Relaxed structures: I41/amd ThSiO4(100) on I-42d CuGaS2(101)

2 cells of ThSiO4(100) on 3 of CuGaS2(101), with [001] along [11-1]; the film is strained by +2.2% and +1.3% in the plane and −0.9% along its normal. The learned potential PET-MAD placed the film on the substrate, for up to three pairs of terminations. DFT then relaxed up to 6 Å on each side of the interface, with the rest of the substrate held and the rest of the film rigid, and the same atoms of each slab alone.

The strained slab of I41/amd ThSiO4(100) alone (96 O, 24 Si and 24 Th atoms), relaxed in r2SCAN+rVV10:
144
Lattice="-2.6528 5.8653 0 -13.2638 -5.8653 0 0 0 33.6" pbc="T T F"
O -12.854 -5.459 6.832
O -6.222 -2.527 6.833
O -11.921 1.255 6.832
O -5.288 4.188 6.832
Si -9.757 -3.533 7.934
O -11.342 -3.051 7.899
O -9.051 -2.036 7.901
O -13.433 -1.153 7.901
Si -15.019 -0.671 7.934
Si -3.125 -0.601 7.934
O -4.71 -0.118 7.899
O -9.092 0.765 7.901
O -2.419 0.896 7.901
O -6.801 1.78 7.901
Si -8.386 2.262 7.935
O -2.46 3.698 7.901
Th -13.657 -3.702 8.001
Th -7.025 -0.769 8.001
Th -11.118 -0.503 8
Th -4.486 2.43 8
O -12.782 -5.616 9.277
O -6.15 -2.683 9.277
O -11.994 1.412 9.276
O -5.362 4.345 9.276
O -13.932 -3.099 10.243
O -10.848 -1.107 10.242
O -7.3 -0.166 10.243
O -4.216 1.826 10.242
Th -13.04 -5.057 11.518
O -11.13 -3.572 11.502
O -8.809 -2.539 11.499
Si -14.384 -2.107 11.492
Si -10.396 -2.099 11.491
Th -6.408 -2.124 11.518
O -13.65 -0.634 11.502
O -4.498 -0.639 11.502
O -2.177 0.394 11.499
Si -7.753 0.826 11.492
Si -3.764 0.834 11.491
Th -11.741 0.85 11.517
O -9.339 1.266 11.499
O -7.018 2.299 11.502
Th -5.109 3.783 11.517
O -2.707 4.198 11.499
O -13.951 -3.066 12.757
O -10.83 -1.14 12.755
O -7.32 -0.133 12.757
O -4.198 1.793 12.755
O -12.822 -5.539 13.783
O -6.191 -2.606 13.783
O -11.952 1.335 13.783
O -5.32 4.268 13.783
Th -13.715 -3.564 15.035
Si -9.745 -3.555 15.034
O -11.332 -3.115 15.031
O -9.017 -2.078 15.037
O -13.444 -1.084 15.033
Si -15.03 -0.648 15.035
Th -11.057 -0.636 15.034
Th -7.083 -0.632 15.035
Si -3.113 -0.622 15.034
O -4.7 -0.182 15.031
O -9.125 0.807 15.037
O -2.385 0.854 15.037
O -6.812 1.849 15.033
Si -8.398 2.285 15.035
Th -4.425 2.297 15.034
O -2.493 3.74 15.037
O -12.82 -5.539 16.286
O -6.188 -2.606 16.286
O -11.962 1.333 16.288
O -5.33 4.266 16.288
O -13.941 -3.064 17.314
O -10.833 -1.14 17.314
O -7.309 -0.131 17.314
O -4.201 1.793 17.314
Th -13.046 -5.035 18.566
O -11.115 -3.592 18.568
O -8.801 -2.55 18.564
Si -14.387 -2.089 18.565
Si -10.387 -2.114 18.566
Th -6.414 -2.102 18.566
O -4.483 -0.659 18.568
O -13.659 -0.612 18.568
O -2.169 0.382 18.564
Th -11.726 0.835 18.567
Si -7.756 0.844 18.565
Si -3.755 0.818 18.566
O -9.342 1.284 18.562
O -7.027 2.321 18.568
Th -5.094 3.767 18.567
O -2.71 4.217 18.562
O -13.951 -3.066 19.819
O -10.83 -1.14 19.818
O -7.32 -0.133 19.819
O -4.198 1.793 19.818
O -12.822 -5.539 20.845
O -6.191 -2.606 20.845
O -11.952 1.335 20.845
O -5.32 4.268 20.845
Si -9.742 -3.569 22.104
Th -13.728 -3.547 22.083
O -11.328 -3.13 22.087
O -9.01 -2.097 22.089
O -13.448 -1.074 22.085
Th -11.047 -0.656 22.082
Si -15.034 -0.638 22.102
Th -7.096 -0.615 22.083
Si -3.11 -0.636 22.104
O -4.696 -0.197 22.087
O -9.134 0.823 22.09
O -2.378 0.836 22.089
O -6.816 1.858 22.085
Si -8.402 2.295 22.102
Th -4.415 2.277 22.082
O -2.503 3.756 22.09
O -12.834 -5.508 23.348
O -6.202 -2.575 23.348
O -11.944 1.301 23.35
O -5.312 4.234 23.35
O -13.975 -3.001 24.305
O -10.798 -1.204 24.305
O -7.343 -0.069 24.305
O -4.166 1.729 24.305
Th -13.101 -4.912 25.579
Th -6.469 -1.979 25.579
Th -11.67 0.705 25.579
Th -5.038 3.637 25.579
O -11.08 -3.632 25.676
O -8.789 -2.613 25.67
Si -14.394 -2.075 25.653
Si -10.376 -2.131 25.652
O -4.448 -0.699 25.676
O -13.689 -0.574 25.672
O -2.157 0.32 25.67
Si -3.744 0.802 25.652
Si -7.762 0.858 25.653
O -9.349 1.346 25.673
O -7.057 2.359 25.672
O -2.717 4.279 25.673
O -13.903 -3.156 26.746
O -10.867 -1.046 26.743
O -7.271 -0.223 26.746
O -4.235 1.886 26.743

The interface (30 Cu, 30 Ga, 96 O, 60 S, 24 Si and 24 Th atoms), relaxed in r2SCAN+rVV10:
264
Lattice="-2.6528 5.8653 0 -13.2638 -5.8653 0 0 0 57.6" pbc="T T F"
S -14.59 -0.834 6.701
S -9.284 -0.834 6.701
S -3.979 -0.834 6.701
S -11.998 -3.13 7.689
S -9.345 2.735 7.689
S -4.04 2.735 7.689
Ga -13.644 0.771 7.827
Ga -8.339 0.771 7.827
Ga -3.034 0.771 7.827
Ga -10.619 -1.472 8.381
Ga -5.313 -1.472 8.381
Ga -2.661 4.394 8.381
S -11.863 0.371 9.11
S -6.557 0.371 9.11
S -1.252 0.371 9.11
Cu -13.165 -3.69 9.569
Cu -10.512 2.175 9.569
Cu -5.207 2.175 9.569
S -14.603 -1.992 10.211
S -9.297 -1.992 10.211
S -6.644 3.873 10.211
Cu -13.297 -0.219 10.792
Cu -7.991 -0.219 10.792
Cu -2.686 -0.22 10.792
S -11.937 -4.296 11.404
S -9.284 1.569 11.404
S -3.979 1.569 11.404
Ga -10.611 -2.533 11.993
Ga -7.958 3.332 11.993
Ga -2.653 3.332 11.993
S -11.94 -0.767 12.585
S -6.634 -0.767 12.585
S -3.982 5.098 12.585
Ga -13.264 -4.866 13.176
Ga -10.611 0.999 13.176
Ga -5.306 0.999 13.176
S -9.285 -3.099 13.77
S -6.632 2.767 13.77
S -1.326 2.767 13.77
Cu -13.264 -1.333 14.359
Cu -7.958 -1.333 14.359
Cu -5.306 4.532 14.359
S -14.588 0.433 14.951
S -9.282 0.433 14.951
S -3.977 0.433 14.951
Cu -10.611 -3.666 15.542
Cu -7.958 2.199 15.542
Cu -2.653 2.199 15.542
S -11.937 -1.901 16.131
S -6.632 -1.901 16.131
S -3.979 3.964 16.131
Ga -10.611 -0.134 16.725
Ga -5.306 -0.134 16.725
Ga -2.653 5.732 16.725
S -11.94 1.633 17.317
S -6.634 1.633 17.317
S -1.329 1.633 17.317
Ga -13.264 -2.466 17.908
Ga -7.958 -2.466 17.908
Ga -5.306 3.399 17.908
S -14.59 -0.699 18.502
S -9.285 -0.699 18.502
S -3.979 -0.699 18.502
Cu -13.264 1.066 19.091
Cu -7.958 1.066 19.091
Cu -2.653 1.066 19.091
S -11.935 -3.033 19.682
S -9.282 2.832 19.682
S -3.977 2.832 19.682
Cu -10.611 -1.267 20.274
Cu -5.306 -1.267 20.274
Cu -2.653 4.599 20.274
S -11.937 0.499 20.863
S -6.632 0.499 20.863
S -1.326 0.499 20.863
Ga -13.264 -3.599 21.457
Ga -10.611 2.266 21.457
Ga -5.306 2.266 21.457
S -14.593 -1.833 22.048
S -9.287 -1.833 22.048
S -6.634 4.032 22.048
Ga -13.264 -0.067 22.64
Ga -7.958 -0.067 22.64
Ga -2.653 -0.067 22.64
S -11.937 -4.165 23.234
S -9.285 1.701 23.234
S -3.979 1.701 23.234
Cu -10.611 -2.4 23.823
Cu -7.958 3.466 23.823
Cu -2.653 3.466 23.823
S -11.929 -0.605 24.41
S -3.927 5.24 24.364
S -6.678 -0.663 24.453
Cu -13.295 -4.686 24.97
Cu -5.264 1.044 25.014
Cu -10.596 1.146 25.07
S -6.602 2.826 25.514
S -9.348 -2.959 25.648
S -14.559 -2.898 25.575
Ga -5.195 4.506 26.117
Ga -8.043 -1.182 26.244
Ga -13.322 -1.064 26.154
S -3.734 0.51 26.625
S -11.976 -5.154 26.764
S -9.445 0.504 26.956
Ga -7.86 2.154 27.32
Ga -10.782 -3.294 27.42
Ga -2.437 2.243 27.425
S -6.448 -1.825 27.877
Cu -5.4 0.183 27.921
S -3.848 4.012 27.904
S -12.17 -1.54 28.052
Cu -0.242 0.139 28.228
Cu -8.021 -2.805 28.9
Cu -11.088 0.346 28.885
S -6.741 1.434 29.06
Cu -5.108 2.808 29.154
S -9.838 -3.74 29.411
Cu -13.836 -2.187 29.362
S -1.465 1.576 29.377
O -14.685 -1.255 30.966
O -11.12 -0.209 30.988
O -4.457 2.777 31.045
O -8.388 1.777 31.17
O -12.677 -2.708 32.131
Th -10.323 -2.114 32.143
O -3.944 -1.629 32.09
O -6.079 0.323 32.088
Th -12.911 -5.194 32.162
O -10.601 -4.685 32.228
Th -6.316 -2.251 32.226
Si -14.261 -2.222 32.214
O -8.347 -0.779 32.179
O -1.64 -0.612 32.206
Si -7.681 0.74 32.196
Si -11.649 0.771 32.186
Th -3.694 0.895 32.174
Si -5.016 3.775 32.199
O -8.333 -3.583 32.252
O -1.734 2.186 32.36
O -14.686 -1.196 33.442
O -11.213 -0.221 33.446
O -8 1.675 33.542
O -4.627 2.785 33.472
O -13.16 -4.633 34.438
O -10.104 -2.652 34.441
O -3.477 0.285 34.433
O -6.538 -1.668 34.455
Si -13.628 -3.643 35.683
Si -9.643 -3.638 35.685
O -12.901 -2.166 35.688
Th -14.936 -0.712 35.717
Th -10.975 -0.7 35.705
Si -6.996 -0.692 35.709
Si -3.009 -0.697 35.686
O -8.583 -0.262 35.712
O -13.023 0.749 35.703
O -6.256 0.775 35.739
O -10.709 1.784 35.681
Th -8.31 2.219 35.729
Th -4.354 2.245 35.718
O -1.951 2.668 35.687
O -6.39 3.694 35.704
O -4.074 4.729 35.686
O -13.193 -4.6 36.958
O -10.072 -2.674 36.957
O -6.561 -1.667 36.958
O -3.44 0.259 36.957
O -14.717 -1.208 37.984
O -11.194 -0.199 37.984
O -8.085 1.725 37.984
O -4.562 2.733 37.984
Th -12.957 -5.099 39.237
O -10.573 -4.649 39.233
O -8.258 -3.613 39.238
O -12.685 -2.618 39.235
Si -14.271 -2.182 39.236
Th -10.299 -2.17 39.236
Th -6.325 -2.166 39.237
O -3.941 -1.716 39.233
O -8.367 -0.727 39.239
O -1.627 -0.68 39.238
O -6.053 0.314 39.235
Si -11.64 0.776 39.236
Si -7.639 0.75 39.236
Th -3.667 0.762 39.236
O -1.735 2.205 39.239
Si -5.008 3.709 39.236
O -14.714 -1.208 40.488
O -11.204 -0.201 40.489
O -8.082 1.725 40.488
O -4.572 2.732 40.489
O -13.183 -4.598 41.515
O -10.075 -2.674 41.516
O -6.551 -1.666 41.515
O -3.443 0.259 41.516
Si -13.629 -3.623 42.767
Si -9.629 -3.649 42.768
O -12.901 -2.146 42.769
Th -14.941 -0.704 42.767
Th -10.967 -0.7 42.768
Si -6.997 -0.69 42.767
Si -2.997 -0.716 42.768
O -8.584 -0.25 42.764
O -13.009 0.739 42.77
O -6.269 0.786 42.769
O -10.696 1.781 42.766
Th -8.309 2.229 42.767
Th -4.335 2.233 42.768
O -1.952 2.683 42.764
O -6.377 3.671 42.77
O -4.064 4.713 42.766
O -13.193 -4.6 44.021
O -10.072 -2.674 44.019
O -6.561 -1.667 44.021
O -3.44 0.259 44.019
O -14.717 -1.208 45.047
O -11.194 -0.199 45.047
O -8.085 1.725 45.047
O -4.562 2.733 45.047
Th -12.97 -5.082 46.285
O -10.569 -4.664 46.288
O -8.251 -3.631 46.291
O -12.69 -2.608 46.287
Si -14.275 -2.172 46.304
Th -10.289 -2.19 46.284
Th -6.338 -2.149 46.285
O -3.937 -1.731 46.288
O -8.376 -0.711 46.291
O -1.619 -0.699 46.291
O -6.058 0.324 46.287
Th -3.657 0.742 46.284
Si -11.637 0.762 46.305
Si -7.643 0.761 46.304
O -1.744 2.221 46.291
Si -5.005 3.695 46.305
O -14.728 -1.177 47.55
O -8.096 1.756 47.55
O -11.186 -0.233 47.552
O -4.554 2.699 47.552
O -13.217 -4.536 48.506
O -10.04 -2.738 48.507
O -6.585 -1.603 48.506
O -3.408 0.194 48.507
Th -10.912 -0.83 49.781
Th -14.996 -0.581 49.78
Th -4.28 2.103 49.781
Th -8.364 2.352 49.78
Si -9.618 -3.665 49.854
Si -13.636 -3.61 49.855
O -12.931 -2.108 49.873
Si -7.004 -0.677 49.855
Si -2.986 -0.733 49.854
O -8.591 -0.188 49.875
O -12.974 0.699 49.878
O -6.299 0.824 49.873
O -10.683 1.718 49.871
O -1.959 2.744 49.875
O -6.342 3.631 49.878
O -4.051 4.651 49.871
O -13.144 -4.69 50.948
O -10.109 -2.581 50.944
O -6.512 -1.758 50.948
O -3.477 0.352 50.944
